Relaxed surfaces of Cd4Se3S (Pmn21)

Miller indices refer to the conventional cell with roughly a = 8.7 Å, b = 7.5 Å, c = 7.1 Å. A slab's termination, or an adsorbate's site, needn't be the most stable one. Unless it was free, the lattice is the bulk crystal's, which may come from another functional.

A (110) slab (16 Cd, 4 S and 12 Se atoms), relaxed in r2SCAN+rVV10:
32
Lattice="6.9207 0 0 0 11.208 0 0 0 24.5135" pbc="T T F"
Se 2.653 10.505 6.899
Se 6.108 7.83 7.435
Cd 0.274 10.134 7.761
Cd 3.701 8.472 8.054
Se 2.652 3.355 8.17
Cd 3.425 0.938 8.807
Cd 0.318 2.897 9.042
S 6.005 0.734 9.061
Cd 0.017 7.171 9.824
S 2.573 7.196 9.899
Cd 3.34 4.765 10.248
Se 6.005 4.75 10.387
Se 2.539 0.023 11.191
Cd 6.798 11.182 11.394
Cd 3.357 8.757 11.73
Se 6.015 8.706 11.811
Se 2.554 4.097 12.703
Cd 6.817 4.046 12.783
Cd 3.338 1.621 13.12
Se 6 1.572 13.322
Se 2.545 8.053 14.127
Cd 6.8 8.038 14.266
S 6.034 5.607 14.614
Cd 3.478 5.632 14.69
S 2.544 0.861 15.453
Cd 3.779 9.906 15.471
Cd 6.886 0.657 15.707
Se 6.113 9.448 16.344
Cd 0.24 4.331 16.46
Cd 3.734 2.669 16.753
Se 2.648 4.973 17.078
Se 6.113 2.298 17.615

A (110) slab (16 Cd, 4 S and 12 Se atoms), relaxed in r2SCAN+rVV10:
32
Lattice="6.9207 0 0 0 11.208 0 0 0 24.5818" pbc="T T F"
S 2.647 2.489 6.997
Se 6.119 10.962 7.479
Cd 0.357 2.023 7.701
Cd 3.742 0.539 7.993
Se 2.663 6.584 8.217
Cd 3.304 4.125 8.796
Se 5.991 3.905 9.02
Cd 0.306 6.186 9.054
Se 2.565 10.412 9.921
Cd 6.819 10.445 9.958
Cd 3.337 7.887 10.372
Se 5.999 7.971 10.475
Se 2.548 3.26 11.238
Cd 6.819 3.115 11.44
Cd 3.464 0.829 11.777
S 6.013 0.752 11.861
S 2.553 7.252 12.721
Cd 0.003 7.175 12.805
Cd 3.358 4.889 13.142
Se 6.009 4.743 13.344
Se 2.539 0.033 14.107
Cd 6.798 0.117 14.21
Cd 3.359 8.767 14.624
Se 6.025 8.8 14.661
Cd 3.766 1.818 15.528
Se 2.531 4.099 15.562
Cd 6.764 3.878 15.786
Se 6.124 1.42 16.365
Cd 0.282 7.464 16.589
Cd 3.817 5.981 16.881
Se 2.659 8.25 17.102
S 6.107 5.514 17.585

A (100) slab (16 Cd, 4 S and 12 Se atoms), relaxed in r2SCAN+rVV10 with the first 16 atoms held:
32
Lattice="6.9207 0 0 0 7.3343 0 0 0 29.2642" pbc="T T F"
Cd 6.916 2.418 11.428
Se 2.619 2.436 11.488
Cd 3.456 4.916 11.533
Se 6.08 4.899 11.472
Cd 3.463 1.136 13.599
Se 6.086 1.2 13.599
Cd 0.107 6.089 13.599
S 2.627 6.097 13.599
Se 2.619 2.436 15.71
Cd 3.456 4.916 15.665
Se 6.08 4.899 15.726
Cd 6.916 2.418 15.77
Cd 3.568 1.245 17.837
S 6.088 1.237 17.837
Se 2.626 6.134 17.837
Cd 0.003 6.198 17.837
Se 2.681 2.269 6.967
Se 6.155 5.064 6.974
Cd 0.289 2.837 7.707
Cd 3.751 4.494 7.661
Cd 3.507 1.28 9.248
Cd 6.844 6.173 9.245
S 6.072 1.275 9.322
Se 2.597 6.121 9.349
Se 2.617 2.396 20.011
Cd 6.865 2.397 19.991
Se 6.078 4.936 19.998
Cd 3.413 4.916 20.083
Cd 3.803 0.751 21.679
Cd 0.385 6.536 21.667
S 2.697 5.972 22.245
Se 6.183 1.408 22.329

A (010) slab (16 Cd, 4 S and 12 Se atoms), relaxed in r2SCAN+rVV10:
32
Lattice="6.9207 0 0 0 8.4752 0 0 0 26.5858" pbc="T T F"
Se 6.186 2.105 6.796
Se 6.186 6.37 6.796
Cd 3.843 2.178 7.73
Cd 3.843 6.297 7.73
Cd 0.002 4.238 8.12
Cd 6.785 0 8.239
Se 2.566 0 8.41
S 2.584 4.238 8.404
S 6.023 0 10.706
Se 6.02 4.238 10.656
Cd 3.375 4.238 10.844
Cd 3.489 0 10.905
Cd 6.824 2.071 11.925
Cd 6.824 6.404 11.925
Se 2.54 2.116 12.14
Se 2.54 6.359 12.14
Se 6.001 2.122 14.445
Se 6.001 6.353 14.445
Cd 3.364 2.166 14.66
Cd 3.364 6.309 14.66
Cd 6.835 0 15.742
Cd 0.029 4.238 15.681
Se 2.56 0 15.929
S 2.562 4.238 15.879
S 6.045 0 18.182
Se 6.027 4.238 18.176
Cd 3.325 4.238 18.347
Cd 3.462 0 18.466
Cd 0.382 2.059 18.855
Cd 0.382 6.416 18.855
Se 2.725 2.133 19.79
Se 2.725 6.343 19.79

A (120) slab (32 Cd, 8 S and 24 Se atoms), relaxed in r2SCAN+rVV10:
64
Lattice="6.9207 0 0 0 18.469 0 0 0 27.2546" pbc="T T F"
S 6.114 15.924 7.003
Se 2.657 0.232 7.178
Se 6.113 4.791 7.693
Cd 3.826 16.471 7.654
Cd 0.308 17.932 7.842
Se 2.654 7.47 8.042
Se 6.129 11.938 8.426
Cd 3.717 5.179 8.532
Cd 0.248 6.894 8.734
Cd 6.771 14.422 8.921
Se 2.543 14.65 9.063
Cd 3.783 12.379 9.278
Se 6.039 0.95 9.649
Cd 3.374 1.066 9.556
Cd 0.03 3.432 9.759
S 2.583 3.451 9.962
Cd 3.499 8.285 10.378
S 6.05 8.248 10.525
Cd 6.832 10.692 10.601
Se 2.562 10.721 10.847
Se 6.024 15.497 11.282
Cd 3.373 15.563 11.43
Se 2.564 18.062 11.64
Cd 6.832 17.98 11.72
Se 6.029 4.359 12.091
Cd 3.38 4.333 12.219
Se 2.562 6.837 12.415
Cd 6.83 6.853 12.513
Se 6.02 11.628 12.966
Cd 3.381 11.714 13.166
Cd 0.011 14.075 13.308
S 2.555 14.116 13.34
Cd 3.471 0.505 13.947
S 6.015 0.464 13.914
Cd 6.842 2.866 14.089
Se 2.559 2.952 14.289
Cd 3.37 7.727 14.742
Se 6.023 7.743 14.839
Cd 6.84 10.247 15.035
Se 2.568 10.221 15.164
Cd 3.371 15.068 15.535
Se 6.024 14.987 15.614
Cd 6.833 17.486 15.825
Se 2.564 17.552 15.973
Se 6.022 3.859 16.408
Cd 3.371 3.888 16.653
S 2.59 6.332 16.73
Cd 0.038 6.295 16.877
S 6.043 11.128 17.293
Cd 3.491 11.148 17.496
Se 2.579 13.63 17.605
Cd 6.834 13.514 17.698
Cd 0.322 2.201 17.976
Se 6.003 18.399 18.192
Cd 3.311 0.158 18.334
Cd 3.708 7.685 18.521
Cd 0.256 9.401 18.723
Se 2.669 2.642 18.828
Se 6.114 7.11 19.213
Cd 3.769 15.117 19.413
Se 2.652 9.789 19.562
Cd 0.365 16.578 19.6
Se 6.117 14.348 20.077
S 2.654 17.125 20.252

A (120) slab (32 Cd, 8 S and 24 Se atoms), relaxed in r2SCAN+rVV10:
64
Lattice="6.9207 0 0 0 18.469 0 0 0 27.4402" pbc="T T F"
Se 6.147 1.278 6.904
Se 2.66 4.136 7.289
Cd 3.786 1.868 7.663
Se 6.12 8.604 7.768
Cd 0.282 3.391 7.886
S 2.642 11.302 8.194
Cd 3.746 9.137 8.554
Cd 0.321 10.707 8.717
S 6.094 15.921 8.673
Cd 6.777 18.302 9.016
Se 2.543 0.08 9.144
Cd 3.823 16.312 9.433
Cd 3.359 4.849 9.711
Se 6.029 4.819 9.742
Cd 6.83 7.338 9.949
Se 2.574 7.351 10.079
Cd 3.396 12.154 10.423
Se 6.051 12.133 10.555
Cd 6.846 14.683 10.693
Se 2.567 14.614 10.929
Se 6.027 0.91 11.373
Cd 3.38 1.072 11.475
Cd 0.018 3.36 11.742
S 2.563 3.454 11.714
S 6.033 8.256 12.212
Cd 3.493 8.289 12.379
Se 2.572 10.754 12.539
Cd 6.844 10.639 12.599
Se 6.025 15.52 13.087
Cd 3.389 15.498 13.295
Se 2.549 18.009 13.451
Cd 6.817 18.002 13.49
Se 6.009 4.349 13.989
Cd 3.357 4.357 13.951
Cd 6.85 6.86 14.145
Se 2.564 6.838 14.353
Cd 3.383 11.719 14.841
Se 6.032 11.604 14.901
Cd 0.033 14.069 15.062
S 2.572 14.102 15.228
S 6.023 0.435 15.726
Cd 3.478 0.529 15.698
Cd 6.84 2.817 15.965
Se 2.566 2.979 16.067
Se 6.027 7.744 16.511
Cd 3.385 7.675 16.747
Se 2.591 10.226 16.885
Cd 6.856 10.204 17.018
Se 6.034 15.007 17.361
Cd 3.369 15.02 17.491
Se 2.569 17.539 17.698
Cd 6.819 17.509 17.729
Cd 0.363 6.046 18.007
Se 6.003 3.809 18.296
Cd 3.317 4.056 18.424
Cd 3.781 11.652 18.723
S 2.633 6.437 18.767
Cd 0.285 13.221 18.886
S 6.103 11.056 19.246
Cd 3.742 0.498 19.554
Se 2.66 13.754 19.673
Cd 0.325 2.021 19.777
Se 6.121 18.223 20.151
Se 2.687 2.611 20.536

A (010) slab (16 Cd, 4 S and 12 Se atoms), relaxed in r2SCAN+rVV10:
32
Lattice="6.9207 0 0 0 8.4752 0 0 0 26.7767" pbc="T T F"
Se 6.197 4.238 6.803
S 6.151 0 6.984
Cd 3.897 0 7.844
Cd 3.868 4.238 7.759
Cd 6.806 2.1 8.193
Cd 6.806 6.375 8.193
Se 2.558 2.123 8.509
Se 2.558 6.353 8.509
Se 6.026 2.116 10.778
Se 6.026 6.359 10.778
Cd 3.394 2.167 11.042
Cd 3.394 6.308 11.042
Cd 0.017 4.238 12.032
Cd 6.815 0 12.134
S 2.551 4.238 12.226
Se 2.543 0 12.27
Se 6.003 4.238 14.507
S 6.011 0 14.551
Cd 3.354 4.238 14.643
Cd 3.477 0 14.744
Cd 6.855 2.07 15.734
Cd 6.855 6.405 15.734
Se 2.566 2.122 15.998
Se 2.566 6.353 15.998
Se 6.018 2.115 18.268
Se 6.018 6.36 18.268
Cd 3.346 2.138 18.583
Cd 3.346 6.337 18.583
Cd 0.437 4.238 18.932
Cd 0.407 0 19.018
S 2.691 4.238 19.793
Se 2.737 0 19.973

A (100) slab (16 Cd, 4 S and 12 Se atoms), relaxed in r2SCAN+rVV10:
32
Lattice="6.9207 0 0 0 7.3343 0 0 0 31.3143" pbc="T T F"
Se 6.144 5.154 6.666
Cd 6.084 3.115 7.928
Cd 0.184 6.147 8.834
Se 2.796 5.924 8.896
S 6.116 1.21 9.384
Cd 3.652 0.77 9.794
Cd 3.487 4.98 11.229
Se 6.157 4.994 11.169
Se 2.646 2.46 11.457
Cd 6.909 2.494 11.474
Cd 0.141 6.082 13.375
S 2.678 6.075 13.403
Cd 3.46 1.141 13.618
Se 6.108 1.206 13.609
Cd 3.472 4.91 15.501
Se 6.114 4.915 15.557
Cd 0.011 2.425 15.813
Se 2.654 2.42 15.758
Se 2.648 6.128 17.705
Cd 0 6.193 17.696
Cd 3.601 1.252 17.939
S 6.139 1.259 17.911
Cd 3.448 4.84 19.84
Se 6.106 4.874 19.857
Se 2.697 2.34 20.146
Cd 0.027 2.355 20.086
Cd 0.192 6.564 21.52
S 2.656 6.125 21.93
Se 6.256 1.41 22.418
Cd 3.645 1.187 22.48
Cd 2.624 4.219 23.386
Se 2.684 2.18 24.648

A (010) slab (24 Cd, 6 S and 18 Se atoms), relaxed in r2SCAN+rVV10 with the first 16 atoms held:
48
Lattice="6.9207 0 0 0 8.4752 0 0 0 33.92" pbc="T T F"
Se 6.08 2.111 14.524
Cd 3.456 2.171 14.542
Cd 3.456 6.304 14.542
Se 6.08 6.364 14.524
Cd 0.107 4.238 15.715
S 2.627 4.238 15.723
Cd 0.003 0 15.824
Se 2.626 0 15.76
Cd 3.463 4.238 18.096
Cd 3.568 0 18.205
S 6.088 0 18.197
Se 6.086 4.238 18.16
Se 2.619 2.127 19.396
Cd 6.916 2.066 19.378
Se 2.619 6.348 19.396
Cd 6.916 6.409 19.378
Se 6.273 2.105 6.82
Se 6.273 6.37 6.82
Cd 3.91 2.179 7.693
Cd 3.91 6.296 7.693
Cd 0.059 4.238 8.16
Se 2.632 0 8.349
Cd 6.847 0 8.274
S 2.651 4.238 8.35
S 6.085 0 10.738
Se 6.086 4.238 10.698
Cd 3.55 0 10.84
Cd 3.44 4.238 10.782
Cd 6.857 2.067 11.991
Cd 6.857 6.409 11.991
Se 2.587 2.115 12.058
Se 2.587 6.36 12.058
Se 6.048 2.122 21.862
Cd 3.397 2.171 21.929
Cd 3.397 6.304 21.929
Se 6.048 6.353 21.862
Cd 6.901 0 23.138
Cd 0.09 4.238 23.08
Se 2.626 0 23.222
S 2.625 4.238 23.182
S 6.111 0 25.57
Cd 3.387 4.238 25.646
Se 6.092 4.238 25.571
Cd 3.52 0 25.76
Cd 0.45 2.059 26.227
Cd 0.45 6.416 26.227
Se 2.812 2.132 27.1
Se 2.812 6.343 27.1

A (110) slab (24 Cd, 6 S and 18 Se atoms), relaxed in r2SCAN+rVV10 with the first 24 atoms held:
48
Lattice="6.9207 0 0 0 11.208 0 0 0 30.0595" pbc="T T F"
Cd 6.916 0.02 11.278
Se 2.619 11.194 11.331
Cd 3.463 8.747 11.729
Se 6.086 8.789 11.778
Se 2.626 4.014 12.736
Cd 0.003 4.056 12.784
Cd 3.456 1.575 13.235
Se 6.08 1.609 13.183
Cd 6.916 7.944 14.12
Se 2.619 8.001 14.093
Cd 3.568 5.614 14.585
S 6.088 5.609 14.579
Cd 0.107 0.78 15.475
S 2.627 0.786 15.481
Cd 3.456 9.658 15.94
Se 6.08 9.601 15.966
Cd 6.916 4.82 16.824
Se 2.619 4.785 16.877
Cd 3.463 2.338 17.275
Se 6.086 2.38 17.324
Se 2.626 8.814 18.282
Cd 0.003 8.855 18.33
Se 6.08 6.409 18.729
Cd 3.456 6.374 18.781
Se 2.732 10.507 6.969
Se 6.172 7.819 7.42
Cd 0.323 10.128 7.729
Cd 3.766 8.44 8.072
Se 2.729 3.316 8.228
Cd 3.457 0.9 8.936
S 6.063 0.765 8.992
Cd 0.359 2.945 9.04
Cd 0.082 7.21 9.824
S 2.638 7.174 9.924
Cd 3.404 4.744 10.294
Se 6.071 4.794 10.402
Se 2.61 1.6 19.657
Cd 6.864 1.651 19.766
S 6.099 10.428 20.136
Cd 3.542 10.393 20.235
Cd 3.819 3.45 21.019
Cd 6.917 5.494 21.123
S 2.603 5.63 21.068
Se 6.189 3.078 21.832
Cd 0.306 9.163 21.988
Cd 3.783 7.474 22.331
Se 2.711 9.783 22.639
Se 6.192 7.096 23.09
